Relaxed structures from a DFT study of one W atom on free-standing pristine monolayer 1T-PtS2

They can include metastable forms and reference structures, such as a clean host or a free molecule. Learned potentials proposed many of the starting structures, and made any amorphous part.

A slab (16 Pt and 32 S atoms), relaxed in r2SCAN+rVV10:
48
Lattice="14.0943 0 0 -7.0471 12.206 0 0 0 16" pbc="T T F"
S 7.715 8.331 6.567
S -2.661 8.654 6.603
S -4.246 12.034 6.573
S 11.491 2.501 6.748
S 9.679 5.522 6.711
S -0.878 5.58 6.725
S 0.893 8.646 6.725
S -0.828 11.738 6.712
S 2.697 11.679 6.749
S 6.186 11.684 6.702
S 7.957 2.522 6.771
S 0.915 2.568 6.799
S 4.427 2.579 6.796
S 2.641 5.593 6.813
S 6.144 5.552 6.795
S 4.399 8.6 6.798
Pt -5.895 10.518 6.955
Pt 9.63 7.601 7.847
Pt -2.653 10.742 7.847
Pt -0.913 7.645 7.927
Pt -0.816 1.485 8.019
Pt 6.192 1.528 8.016
Pt 9.733 1.498 8.009
Pt 7.937 4.548 8.015
Pt 0.864 4.595 8.038
Pt 11.456 4.559 7.974
Pt 2.617 7.631 8.038
Pt 4.472 10.641 8.02
Pt 0.896 10.681 7.974
Pt 2.658 1.591 8.085
Pt 4.394 4.58 8.076
Pt 6.116 7.578 8.084
S -4.639 9.792 8.771
S -2.693 6.657 9.149
S -0.949 9.68 9.149
S 4.428 0.483 9.235
S 7.957 0.49 9.246
S 9.718 3.539 9.245
S -0.901 3.551 9.248
S 0.813 6.649 9.248
S 7.96 6.598 9.234
S 2.639 9.682 9.248
S 11.508 0.474 9.253
S 6.18 3.549 9.293
S 0.911 0.789 9.433
S 2.616 3.62 9.353
S 4.338 6.602 9.352
S 5.937 9.491 9.433
